Relaxed crystal structures

Ni3InSnSe2 (R-3m), relaxed in r2SCAN:
{"group": "R-3m", "cell": {"a": 5.442, "c": 13.99}, "sites": [["Ni", "9d", 0.5, 0, 0.5], ["In", "3a", 0, 0, 0], ["Sn", "3b", 0, 0, 0.5], ["Se", "6c", 0, 0, 0.2849]]}

Ni3InPbS2 (R-3m), relaxed in r2SCAN:
{"group": "R-3m", "cell": {"a": 5.529, "c": 13.354}, "sites": [["Ni", "9d", 0.5, 0, 0.5], ["In", "3a", 0, 0, 0], ["Pb", "3b", 0, 0, 0.5], ["S", "6c", 0, 0, 0.2756]]}

Ni5InS2 (I4/mmm), relaxed in r2SCAN:
{"group": "I4/mmm", "cell": {"a": 3.632, "c": 18.06}, "sites": [["In", "2a", 0, 0, 0], ["Ni", "2b", 0, 0, 0.5], ["Ni", "8g", 0, 0.5, 0.1067], ["S", "4e", 0, 0, 0.3265]]}

Ni3InSbS2 (R-3m), relaxed in r2SCAN:
{"group": "R-3m", "cell": {"a": 5.474, "c": 13.085}, "sites": [["Ni", "9d", 0.5, 0, 0.5], ["In", "3a", 0, 0, 0], ["Sb", "3b", 0, 0, 0.5], ["S", "6c", 0, 0, 0.28]]}

Ni3InSnS2 (C2/m), relaxed in r2SCAN:
{"group": "C2/m", "cell": {"a": 11.404, "b": 7.796, "c": 7.867, "beta": 137.57}, "sites": [["Ni", "4f", 0.25, 0.25, 0.5], ["Ni", "4g", 0, 0.2686, 0], ["Ni", "4i", 0.2681, 0, 0.2518], ["Sn", "4i", 0.0093, 0, 0.2429], ["In", "4i", 0.4925, 0, 0.2411], ["S", "8j", 0.275, 0.2747, 0.2544]]}

Ni3InSnS2 (P2/m), relaxed in r2SCAN:
{"group": "P2/m", "cell": {"a": 9.408, "b": 5.433, "c": 5.423, "beta": 125.39}, "sites": [["Sn", "1a", 0, 0, 0], ["In", "1e", 0.5, 0.5, 0], ["Sn", "1g", 0.5, 0, 0.5], ["In", "1f", 0, 0.5, 0.5], ["Ni", "1b", 0, 0.5, 0], ["Ni", "1d", 0.5, 0, 0], ["Ni", "4o", 0.2517, 0.2496, 0.0045], ["S", "2m", 0.7794, 0, 0.3349], ["S", "2n", 0.2779, 0.5, 0.3364]]}
